Relaxed point defects in K3WS4 (Pnma)

Each is one defect in a periodic cell, named by the atoms that it adds and removes. Nearby atoms may have rearranged, and its site needn't be the most stable one. Unless it was free, the lattice is the bulk crystal's, which may come from another functional.

One S vacancy (K24S31W8, net moment 0.1 μB), relaxed in r2SCAN:
63
Lattice="-9.24 0 -9.4631 -9.24 0 9.4631 9.24 10.5917 0" pbc="T T T"
K -4.985 4.862 -7.548
K -9.622 0.481 -6.612
S 0.002 7.929 -5.595
K -5.888 7.885 -5.441
S -3.066 9.821 -5.173
S -3.056 6.03 -5.139
S -6.347 0.726 -4.651
S -6.347 4.57 -4.651
W -2.014 7.935 -4.598
W -7.475 2.648 -4.467
K -3.509 2.648 -4.108
S -9.586 2.648 -3.907
K 0.477 5.773 -2.762
K -8.733 5.804 -2.714
K 0.507 10.084 -2.714
S -1.837 7.942 -2.36
S 2.809 7.927 -2.353
S -6.431 7.96 -2.353
K -4.143 5.745 -2.008
K -4.118 10.13 -2.003
K 5.097 10.143 -2.008
S -4.578 2.648 -0.887
S -13.892 2.648 -0.804
K 1.254 2.648 -0.781
K -7.948 2.648 -0.714
S -10.799 0.747 -0.43
S -1.515 0.755 -0.39
S -10.799 4.548 -0.43
S -1.515 4.541 -0.39
W 2.636 7.901 -0.115
W -6.604 7.987 -0.115
W -11.83 2.648 0.123
W -2.577 2.648 0.149
S 1.631 5.971 0.441
S -7.609 9.916 0.441
S -7.685 6.115 0.458
S 1.555 9.772 0.458
K -1.23 7.859 0.713
K -10.47 8.028 0.713
S -4.589 7.942 0.878
S 4.651 7.945 0.878
K -14.225 0.434 1.915
K -5.107 0.46 1.982
K -5.107 4.836 1.982
S -11.996 2.648 2.361
S -7.422 2.648 2.357
S -2.765 2.648 2.383
K -9.726 0.45 2.745
K -9.726 4.846 2.745
K -0.382 4.815 2.851
S 0.002 7.958 3.868
K -5.888 8.002 4.023
S -3.066 6.067 4.29
S -3.056 9.857 4.324
W -7.272 2.648 4.595
W -2.014 7.953 4.865
S -6.221 0.754 5.157
S -6.221 4.541 5.157
K -3.542 2.648 5.418
S -9.278 2.648 5.606
K 0.477 10.114 6.701
S -1.837 7.945 7.103
K -4.118 5.758 7.46
